Relaxed structures: Fm-3m NbN(100) on I-42d AgInTe2(110)

12 cells of NbN(100) on 2 of AgInTe2(110), with [011] along [1-10]; the film is strained by +1.9% and −1.7% in the plane and +0.2% along its normal. The learned potential PET-MAD placed the film on the substrate, for up to three pairs of terminations. DFT then relaxed up to 6 Å on each side of the interface, with the rest of the substrate held and the rest of the film rigid, and the same atoms of each slab alone.

The interface (20 Ag, 20 In, 72 N, 72 Nb and 40 Te atoms), relaxed in r2SCAN+rVV10:
224
Lattice="5.3875 7.4418 0 -10.2796 7.4418 0 0 0 50.4" pbc="T T F"
Te -1.247 6.55 7.687
Te -3.693 13.991 7.687
Te -6.416 10.289 8.188
Te 1.418 10.289 8.188
In -1.621 4.16 8.886
Ag -6.917 7.601 8.939
Ag 0.917 7.601 8.939
In -4.067 11.602 8.886
Ag -2.165 7.15 10.209
Ag -4.611 14.591 10.209
Te 0.016 2.611 10.517
In 2.587 3.719 10.51
Te -4.969 6.512 10.52
Te 2.864 6.512 10.52
Te -2.43 10.053 10.517
In 0.141 11.161 10.51
Te -1.173 6.496 12.742
Te -3.619 13.938 12.742
Te -3.843 2.807 12.782
Ag -1.223 3.721 12.762
In -6.363 7.442 12.762
In 1.471 7.442 12.762
Te -6.289 10.248 12.782
Ag -3.669 11.163 12.762
Te 0.073 2.807 15.039
Te -2.373 10.248 15.039
In 0 0 15.059
Ag -5.14 3.721 15.059
Ag 2.694 3.721 15.059
Te -5.089 6.496 15.079
Te 2.744 6.496 15.079
In -2.446 7.442 15.059
Te -6.312 10.217 17.336
Te 1.521 10.217 17.336
In -1.223 3.721 17.356
Te -8.983 6.527 17.375
Te -1.15 6.528 17.375
Ag -6.363 7.442 17.356
Ag 1.471 7.442 17.356
In -3.669 11.163 17.356
Te -5.066 6.527 19.633
Te 2.767 6.527 19.633
Ag 0 0 19.653
Te 0.05 2.775 19.672
In -5.14 3.721 19.653
In 2.694 3.721 19.653
Ag -2.446 7.442 19.653
Te -2.396 10.217 19.672
Ag -1.223 3.721 21.949
Te -1.173 6.496 21.93
In -6.363 7.442 21.949
In 1.471 7.442 21.949
Ag -3.669 11.163 21.949
Te -3.619 13.938 21.93
Te -3.843 2.807 21.969
Te -6.289 10.248 21.969
In 0 0 24.246
Te 0.073 2.807 24.227
Ag -5.14 3.721 24.246
Ag 2.694 3.721 24.246
In -2.446 7.442 24.246
Te -2.373 10.248 24.227
Te -5.089 6.496 24.266
Te 2.744 6.496 24.266
Te -6.304 10.031 26.378
Te 1.607 10.165 26.391
Ag 1.453 7.433 26.515
In -3.768 11.147 26.492
In -1.192 3.738 26.56
Te -1.176 6.562 26.611
Ag -6.437 7.251 26.621
Te -3.748 13.955 26.689
Ag 4.681 7.549 28.637
Ag -2.861 7.654 28.569
Te 0.289 2.697 28.732
Te -5.115 6.18 28.811
Te -2.382 10.332 28.845
Te 2.313 6.286 28.882
In 0.577 10.705 28.939
In -7.053 10.989 28.899
N -2.418 2.706 31.308
N -0.619 5.191 31.387
N -7.628 6.338 31.367
N -5.74 8.82 31.377
N -4.157 11.45 31.44
N 0.164 0.875 31.508
N 1.144 7.724 31.547
Nb -0.367 3.049 31.591
Nb -5.57 6.75 31.597
Nb -6.155 10.862 31.642
N 1.908 3.332 31.75
Nb -2.779 4.85 31.735
Nb 1.494 5.64 31.705
N -3.21 7.016 31.716
Nb 3.388 7.989 31.674
Nb -7.931 8.52 31.722
Nb -3.58 9.3 31.675
Nb 0.935 9.843 31.678
Nb -2.025 11.569 31.682
Nb -4.326 13.607 31.716
N -5.011 4.557 31.766
N 3.74 5.804 31.78
Nb -1.014 7.296 31.798
N -1.366 9.472 31.773
Nb -2.413 2.648 33.614
Nb 0.031 0.807 33.709
Nb -0.525 5.261 33.655
Nb -7.532 6.356 33.656
Nb -5.849 8.968 33.651
Nb -3.968 11.302 33.686
N -0.223 3.036 33.78
Nb 2.043 3.201 33.842
N -2.671 4.794 33.815
N -5.431 6.773 33.823
Nb -3.297 6.884 33.838
Nb 1.051 7.59 33.778
N 3.21 8.008 33.847
N -8.037 8.479 33.818
N -3.652 9.086 33.815
N -6.142 11.177 33.836
N -4.313 13.5 33.801
Nb -4.902 4.607 33.869
N 1.649 5.408 33.861
Nb 3.78 5.951 33.871
N -1.153 7.423 33.883
Nb -1.529 9.61 33.902
N 0.74 9.821 33.857
N -1.736 11.734 33.853
N 0.23 0.98 35.947
N -2.384 2.624 35.904
N -0.763 5.112 35.912
N -5.655 8.898 35.91
N -4.11 11.474 35.947
N 1.842 3.381 36.037
Nb -2.966 4.79 35.994
Nb 1.401 5.583 36.037
N -7.65 6.386 35.952
N 1.261 7.788 36.005
Nb -7.873 8.637 36.032
Nb -3.465 9.337 36.021
Nb 0.891 10.008 36.048
Nb -0.345 3.07 36.091
N -5.199 4.665 36.06
N 3.627 5.653 36.059
Nb -5.533 6.845 36.108
N -3.205 7.049 36.06
Nb -0.849 7.21 36.056
Nb 3.498 7.871 36.053
N -1.258 9.417 36.058
Nb -6.234 10.912 36.055
Nb -1.945 11.544 36.052
Nb -4.524 13.693 36.052
Nb 0.14 0.832 38.197
Nb -2.43 2.693 38.197
N -0.247 3.003 38.197
Nb 1.936 3.313 38.197
Nb -5 4.553 38.197
N -2.817 4.863 38.197
Nb -0.634 5.173 38.197
N 1.549 5.484 38.197
Nb 3.732 5.794 38.197
Nb -7.57 6.414 38.197
N -5.387 6.724 38.197
Nb -3.204 7.034 38.197
N -1.021 7.344 38.197
Nb 1.162 7.654 38.197
N 3.345 7.964 38.197
N -7.957 8.584 38.197
Nb -5.774 8.894 38.197
N -3.591 9.204 38.197
Nb -1.408 9.515 38.197
N 0.775 9.825 38.197
N -6.161 11.065 38.197
Nb -3.978 11.375 38.197
N -1.795 11.685 38.197
N -4.365 13.546 38.197
N 0.143 0.835 40.36
N -2.427 2.696 40.36
N 1.939 3.316 40.36
N -4.997 4.556 40.36
N -0.631 5.176 40.36
N 3.735 5.797 40.36
N -7.567 6.417 40.36
N -3.201 7.037 40.36
N 1.165 7.657 40.36
N -5.771 8.897 40.36
N -1.405 9.518 40.36
N -3.975 11.378 40.36
Nb -0.243 3.008 40.547
Nb -2.813 4.868 40.547
Nb 1.552 5.488 40.547
Nb -5.383 6.729 40.547
Nb -1.017 7.349 40.547
Nb 3.348 7.969 40.547
Nb -7.953 8.589 40.547
Nb -3.587 9.209 40.547
Nb 0.778 9.829 40.547
Nb -6.157 11.07 40.547
Nb -1.791 11.69 40.547
Nb -4.361 13.55 40.547
Nb 0.144 0.839 42.47
Nb -2.426 2.699 42.47
Nb 1.94 3.319 42.47
Nb -4.996 4.559 42.47
Nb -0.63 5.18 42.47
Nb 3.735 5.8 42.47
Nb -7.566 6.42 42.47
Nb -3.2 7.04 42.47
Nb 1.166 7.66 42.47
Nb -5.77 8.9 42.47
Nb -1.404 9.521 42.47
Nb -3.974 11.381 42.47
N -0.242 3.008 42.743
N -2.812 4.868 42.743
N 1.554 5.488 42.743
N -5.382 6.729 42.743
N -1.016 7.349 42.743
N 3.35 7.969 42.743
N -7.952 8.589 42.743
N -3.586 9.209 42.743
N 0.78 9.829 42.743
N -6.156 11.07 42.743
N -1.79 11.69 42.743
N -4.36 13.55 42.743

The strained slab of Fm-3m NbN(100) alone (72 N and 72 Nb atoms), relaxed in r2SCAN+rVV10:
144
Lattice="5.3875 7.4418 0 -10.2796 7.4418 0 0 0 25.6" pbc="T T F"
N 3.959 5.797 7.049
N 1.411 7.669 7.011
N -3.73 11.395 7.01
N 0.317 0.886 7.123
N -2.283 2.752 7.124
N -4.823 4.609 7.13
N -0.451 5.231 7.078
N -7.426 6.479 7.13
N -5.596 8.958 7.075
N -1.184 9.515 7.056
N 2.099 3.398 7.166
N -3.042 7.116 7.177
Nb -0.195 3.146 7.443
Nb 1.802 5.537 7.413
Nb -5.339 6.873 7.444
Nb -0.726 7.351 7.407
Nb 3.573 7.955 7.419
Nb -3.345 9.266 7.415
Nb 0.99 9.786 7.411
Nb -5.868 11.08 7.405
Nb -1.565 11.674 7.42
Nb -4.151 13.509 7.409
Nb -2.738 4.986 7.454
Nb -7.881 8.721 7.451
Nb 3.881 5.975 9.345
Nb 1.208 7.69 9.334
Nb -1.257 9.701 9.348
Nb -3.932 11.403 9.334
Nb 0.211 0.913 9.428
Nb -2.138 2.725 9.373
Nb 2.173 3.254 9.385
Nb -4.933 4.632 9.43
Nb -0.544 5.302 9.414
Nb -7.273 6.443 9.374
Nb -2.961 6.974 9.387
Nb -5.678 9.014 9.414
N -0.008 3.134 9.546
N 1.696 5.504 9.494
N -5.142 6.848 9.548
N -0.912 7.504 9.536
N 3.39 8.05 9.547
N -3.439 9.221 9.498
N 0.977 9.9 9.493
N -6.053 11.217 9.535
N -1.754 11.772 9.55
N -4.162 13.618 9.489
N -2.717 4.822 9.559
N -7.852 8.542 9.556
N -2.128 2.695 11.619
N 2.204 3.249 11.628
N 3.888 5.949 11.628
N -7.269 6.416 11.619
N -2.937 6.97 11.631
N 1.232 7.68 11.618
N -1.252 9.67 11.63
N -3.908 11.402 11.618
N 0.219 0.93 11.674
N -4.92 4.651 11.675
N -0.537 5.293 11.662
N -5.678 9.015 11.661
Nb 0.091 3.157 11.787
Nb -2.691 4.725 11.794
Nb 1.682 5.416 11.762
Nb -5.049 6.88 11.788
Nb -0.921 7.551 11.81
Nb 3.336 8.046 11.812
Nb -7.832 8.446 11.795
Nb -3.46 9.137 11.761
Nb 1.035 9.94 11.761
Nb -6.061 11.274 11.81
Nb -1.804 11.768 11.812
Nb -4.105 13.661 11.761
Nb 0.266 0.914 13.905
Nb -2.304 2.775 13.905
N -0.121 3.085 13.905
Nb 2.062 3.395 13.905
Nb -4.874 4.635 13.905
N -2.691 4.946 13.905
Nb -0.508 5.256 13.905
N 1.675 5.566 13.905
Nb 3.858 5.876 13.905
Nb -7.444 6.496 13.905
N -5.261 6.806 13.905
Nb -3.078 7.116 13.905
N -0.895 7.426 13.905
Nb 1.288 7.736 13.905
N 3.471 8.046 13.905
N -7.831 8.666 13.905
Nb -5.648 8.976 13.905
N -3.465 9.287 13.905
Nb -1.282 9.597 13.905
N 0.901 9.907 13.905
N -6.035 11.147 13.905
Nb -3.852 11.457 13.905
N -1.669 11.767 13.905
N -4.239 13.628 13.905
N 0.269 0.917 16.068
N -2.301 2.778 16.068
N 2.065 3.398 16.068
N -4.871 4.638 16.068
N -0.505 5.259 16.068
N 3.861 5.879 16.068
N -7.441 6.499 16.068
N -3.075 7.119 16.068
N 1.291 7.739 16.068
N -5.645 8.979 16.068
N -1.279 9.6 16.068
N -3.849 11.46 16.068
Nb -0.117 3.09 16.255
Nb -2.687 4.95 16.255
Nb 1.678 5.57 16.255
Nb -5.257 6.811 16.255
Nb -0.891 7.431 16.255
Nb 3.474 8.051 16.255
Nb -7.827 8.671 16.255
Nb -3.461 9.291 16.255
Nb 0.904 9.912 16.255
Nb -6.031 11.152 16.255
Nb -1.665 11.772 16.255
Nb -4.235 13.632 16.255
Nb 0.27 0.921 18.178
Nb -2.3 2.781 18.178
Nb 2.066 3.401 18.178
Nb -4.87 4.641 18.178
Nb -0.504 5.262 18.178
Nb 3.861 5.882 18.178
Nb -7.44 6.502 18.178
Nb -3.074 7.122 18.178
Nb 1.292 7.742 18.178
Nb -5.644 8.983 18.178
Nb -1.278 9.603 18.178
Nb -3.848 11.463 18.178
N -0.116 3.09 18.451
N -2.686 4.95 18.451
N 1.68 5.57 18.451
N -5.256 6.811 18.451
N -0.89 7.431 18.451
N 3.476 8.051 18.451
N -7.826 8.671 18.451
N -3.46 9.291 18.451
N 0.906 9.912 18.451
N -6.03 11.152 18.451
N -1.664 11.772 18.451
N -4.234 13.632 18.451
